Relaxed surfaces of Ba2SiBeN2O2 (C2)

Miller indices refer to the conventional cell with roughly a = 11.0 Å, b = 5.5 Å, c = 7.4 Å, beta = 91.5°. A slab's termination, or an adsorbate's site, needn't be the most stable one. Unless it was free, the lattice is the bulk crystal's, which may come from another functional.

A (100) slab (8 Ba, 4 Be, 8 N, 8 O and 4 Si atoms), relaxed in r2SCAN+rVV10:
32
Lattice="5.5464 0 0 0 7.4499 0 0 0 24.9613" pbc="T T F"
Ba 2.67 3.79 8.08
Ba 0.036 6.755 8.065
O 5.443 4.079 8.614
N 2.858 6.544 8.593
N 1.349 1.603 8.826
O 4.12 1.612 8.768
Si 2.751 0.753 9.191
Be 5.523 2.511 9.197
Be 0.006 4.436 10.242
Si 2.767 6.093 10.316
N 1.389 5.245 10.757
O 4.155 5.304 10.829
N 2.858 0.297 10.909
O 5.412 2.911 10.873
Ba 0.041 0.354 11.433
Ba 2.769 2.96 11.656
Ba 5.542 4.207 13.305
Ba 2.814 6.813 13.528
O 1.382 1.863 14.132
O 2.639 4.256 14.088
N 0.085 6.87 14.053
N 4.163 1.922 14.204
Si 5.541 1.074 14.646
Be 2.779 2.731 14.719
Be 2.75 4.656 15.765
Si 5.524 6.414 15.771
N 4.122 5.564 16.135
O 1.347 5.555 16.193
O 2.67 3.088 16.348
N 0.085 0.623 16.368
Ba 2.809 0.412 16.896
Ba 5.443 3.377 16.881

A (20-1) slab (12 Ba, 6 Be, 12 N, 12 O and 6 Si atoms), relaxed in r2SCAN+rVV10:
48
Lattice="5.5464 0 0 2.7732 9.0056 0 0 0 28.2138" pbc="T T F"
Ba 5.756 3.674 7.936
N 2.974 3.341 8.269
O 2.68 7.913 8.274
Ba 5.387 7.719 8.533
Be 5.484 0.359 8.689
N 1.267 1.159 9.083
O 4.05 0.884 9.255
Si 2.752 1.945 9.273
Si 2.781 4.253 9.745
N 6.849 5.061 9.93
O 4.126 5.202 10.002
N 2.853 2.821 10.824
Ba 2.66 7.318 10.769
Be 5.536 5.544 10.872
Ba 5.573 2.549 11.285
O 5.477 7.162 11.275
Ba 2.811 0.569 12.406
O 5.453 4.911 12.442
N 0.087 0.214 12.826
Be 5.57 6.507 12.846
Ba 2.774 4.515 13.046
O 4.15 6.879 13.802
N 6.926 6.876 13.773
Si 2.762 7.821 13.913
Si 5.535 1.184 14.301
O 1.376 2.126 14.412
N 4.153 2.129 14.441
Ba 5.547 4.491 15.168
Be 2.797 2.499 15.367
N 2.86 8.791 15.388
O 2.68 4.095 15.772
Ba 5.584 8.437 15.808
O 2.704 1.844 16.939
Ba 2.8 6.457 16.928
Be 2.763 3.462 17.342
Ba 5.433 1.688 17.444
N 5.626 6.184 17.39
O 1.353 3.803 18.212
N 4.075 3.945 18.284
Si 5.555 4.753 18.469
Si 5.525 7.061 18.941
O 6.823 8.121 18.958
N 4.04 7.846 19.131
Be 2.711 8.647 19.525
Ba 2.614 1.287 19.681
O 5.453 1.092 19.94
N 5.747 5.665 19.945
Ba 2.983 5.332 20.278

A (001) slab (8 Ba, 4 Be, 8 N, 8 O and 4 Si atoms), relaxed in r2SCAN+rVV10:
32
Lattice="5.5464 0 0 -2.7732 5.4602 0 0 0 29.5972" pbc="T T F"
Ba 0.26 1.986 7.984
O 2.529 0.988 8.156
Be -0.068 5.04 8.683
O -1.405 4.26 9.228
N 1.289 4.289 9.193
Si 2.718 4.786 9.944
N 0.062 1.032 10.459
Ba 2.833 1.684 10.635
Ba 0.007 3.65 11.628
N 2.811 4.186 11.634
Si -0.024 0.406 12.124
O 1.371 0.87 12.949
N 4.167 0.861 13.009
Be 2.797 0.338 13.836
O -0.098 4.149 14.22
Ba 2.759 3.461 14.302
Ba -0.014 1.613 15.295
O 2.675 0.925 15.378
Be 0.024 4.737 15.761
O -1.402 4.205 16.649
N 1.394 4.213 16.588
Si 2.75 4.669 17.473
N 0.038 0.888 17.963
Ba 2.78 1.425 17.969
Ba 0.059 3.391 18.963
N 2.835 4.043 19.138
Si -0.055 0.289 19.653
O 1.368 0.814 20.37
N 4.062 0.785 20.404
Be 2.705 0.034 20.914
O -0.244 4.086 21.442
Ba 3.033 3.088 21.613

A (100) slab (12 Ba, 6 Be, 12 N, 12 O and 6 Si atoms), relaxed in r2SCAN+rVV10 with the first 18 atoms held:
48
Lattice="5.5464 0 0 0 7.4499 0 0 0 30.4142" pbc="T T F"
Ba 2.748 2.996 11.608
Ba 5.521 4.171 13.353
Ba 2.795 6.873 13.535
O 2.665 4.287 14.077
N 0.07 6.85 14.056
O 1.362 1.873 14.163
N 4.134 1.898 14.198
Si 5.518 1.067 14.652
Be 2.782 2.757 14.706
Be 2.782 4.693 15.709
Si 5.518 6.383 15.762
N 4.134 5.552 16.217
O 2.665 3.163 16.338
O 1.362 5.577 16.252
N 0.07 0.6 16.358
Ba 2.795 0.577 16.88
Ba 5.521 3.279 17.061
Ba 2.748 4.454 18.806
Ba 2.638 3.813 8.063
Ba 0.011 6.771 8.063
O 5.415 4.098 8.609
N 2.834 6.568 8.583
N 1.323 1.627 8.823
O 4.091 1.639 8.766
Si 2.725 0.776 9.183
Be 5.495 2.532 9.195
Be 5.526 4.456 10.243
Si 2.744 6.116 10.306
N 1.366 5.266 10.741
O 4.131 5.324 10.813
N 2.834 0.318 10.901
O 5.389 2.929 10.874
Ba 0.016 0.354 11.432
Ba 0.016 7.096 18.983
O 5.389 4.521 19.54
N 2.834 7.131 19.513
O 4.131 2.126 19.602
N 1.366 2.184 19.673
Si 2.744 1.334 20.108
Be 5.526 2.994 20.171
Be 5.495 4.918 21.219
Si 2.725 6.674 21.231
N 1.323 5.823 21.591
O 4.091 5.811 21.649
N 2.834 0.882 21.832
O 5.415 3.352 21.805
Ba 0.011 0.678 22.351
Ba 2.638 3.637 22.352
